Relaxed structures from a DFT study of Ta6Zn7 (R-3m)

They can include metastable forms and reference structures, such as a clean host or a free molecule. Learned potentials proposed many of the starting structures, and made any amorphous part.

A crystal (Ta6Zn7), relaxed in rev-vdW-DF2:
{"group": "R-3m", "cell": {"a": 5.03, "c": 27.379}, "sites": [["Ta", "6c", 0, 0, 0.1648], ["Ta", "6c", 0, 0, 0.3505], ["Ta", "6c", 0, 0, 0.4545], ["Zn", "3a", 0, 0, 0], ["Zn", "18h", 0.0053, 0.5026, 0.4088]]}
